Relaxed point defects in Sc3TiHf2C4 (P-3m1)

Each is one defect in a periodic cell, named by the atoms that it adds and removes. Nearby atoms may have rearranged, and its site needn't be the most stable one. Unless it was free, the lattice is the bulk crystal's, which may come from another functional.

O in place of one C atom (C47Hf24OSc36Ti12), relaxed in LDA:
120
Lattice="0 0 -15.8427 9.6458 5.569 -15.8427 9.6458 -5.569 15.8427" pbc="T T T"
Sc 8.105 4.68 -25.091
Sc 9.646 3.79 -22.437
Ti 6.432 3.714 -22.156
C 6.431 1.913 -21.159
C 12.861 1.913 -21.159
C 7.99 4.613 -21.162
Hf 4.877 2.816 -19.745
Hf 7.991 2.814 -19.748
Hf 11.3 2.814 -19.748
C 4.76 0.965 -18.465
C 8.102 0.964 -18.465
C 11.19 0.964 -18.465
C 14.531 0.965 -18.465
C 6.442 3.719 -18.467
C 1.651 0.953 -18.444
C 9.646 3.663 -18.444
Ti 3.218 1.858 -17.463
Ti 9.646 1.853 -17.463
Sc 6.434 1.81 -17.188
Sc 12.858 1.81 -17.188
Sc 8.073 4.661 -17.204
Sc 1.572 0.908 -14.481
Sc 4.862 0.902 -14.497
Sc 7.997 0.908 -14.497
Sc 11.295 0.908 -14.497
Sc 14.43 0.902 -14.497
Sc 9.646 3.753 -14.481
Ti 6.427 3.711 -14.222
C 3.204 1.85 -13.218
C 6.43 1.929 -13.22
C 9.646 1.869 -13.218
C 12.862 1.929 -13.22
C 7.995 4.616 -13.242
Hf 0 0 -11.872
Hf 6.431 0 -11.868
Hf 12.861 0 -11.868
Hf 3.213 0.055 -11.938
Hf 9.646 0.062 -11.94
Hf 16.079 0.055 -11.938
Hf 4.769 2.753 -11.94
Hf 8.087 2.759 -11.938
Hf 11.204 2.759 -11.938
C 1.656 0.956 -10.523
C 4.774 0.956 -10.526
C 8.087 0.957 -10.526
C 11.205 0.957 -10.526
C 14.518 0.956 -10.526
C 9.646 3.657 -10.523
Ti 3.214 1.855 -9.529
Ti 9.646 1.858 -9.529
Sc 4.891 -0.889 -9.25
Sc 7.971 -0.889 -9.25
Sc 11.321 -0.889 -9.25
Sc 14.401 -0.889 -9.25
Sc 6.43 1.778 -9.25
Sc 12.861 1.778 -9.25
Sc 1.54 -0.889 -9.248
C 0 0 -7.921
C 6.431 0 -7.921
C 12.861 0 -7.921
Sc 6.43 -1.778 -6.592
Sc 12.861 -1.778 -6.592
Sc 1.54 0.889 -6.594
Sc 4.891 0.889 -6.592
Sc 7.971 0.889 -6.592
Sc 11.321 0.889 -6.592
Sc 14.401 0.889 -6.592
Ti 3.214 -1.855 -6.313
Ti 9.646 -1.858 -6.313
C 9.646 -3.657 -5.32
C 1.656 -0.956 -5.32
C 4.774 -0.956 -5.316
C 8.087 -0.957 -5.316
C 11.205 -0.957 -5.316
C 14.518 -0.956 -5.316
Hf 0 0 -3.971
Hf 6.431 0 -3.974
Hf 12.861 0 -3.974
Hf 4.769 -2.753 -3.902
Hf 8.087 -2.759 -3.905
Hf 11.204 -2.759 -3.905
Hf 3.213 -0.055 -3.905
Hf 9.646 -0.062 -3.902
Hf 16.079 -0.055 -3.905
C 7.995 -4.616 -2.601
C 6.43 -1.929 -2.622
C 9.646 -1.869 -2.625
C 12.862 -1.929 -2.622
C 3.204 -1.85 -2.625
Ti 6.427 -3.711 -1.621
Sc 9.646 -3.753 -1.362
Sc 1.572 -0.908 -1.362
Sc 4.862 -0.902 -1.345
Sc 7.997 -0.908 -1.345
Sc 11.295 -0.908 -1.345
Sc 14.43 -0.902 -1.345
O 0 0 0
C 6.431 0 0
C 12.861 0 0
Sc 6.434 -1.81 1.345
Sc 12.858 -1.81 1.345
Sc 8.073 -4.661 1.362
Ti 3.218 -1.858 1.621
Ti 9.646 -1.853 1.621
C 6.442 -3.719 2.625
C 9.646 -3.663 2.601
C 1.651 -0.953 2.601
C 4.76 -0.965 2.622
C 8.102 -0.964 2.622
C 11.19 -0.964 2.622
C 14.531 -0.965 2.622
Hf 4.877 -2.816 3.902
Hf 7.991 -2.814 3.905
Hf 11.3 -2.814 3.905
C 7.99 -4.613 5.32
C 6.431 -1.913 5.316
C 12.861 -1.913 5.316
Ti 6.432 -3.714 6.313
Sc 9.646 -3.79 6.594
Sc 8.105 -4.68 9.248
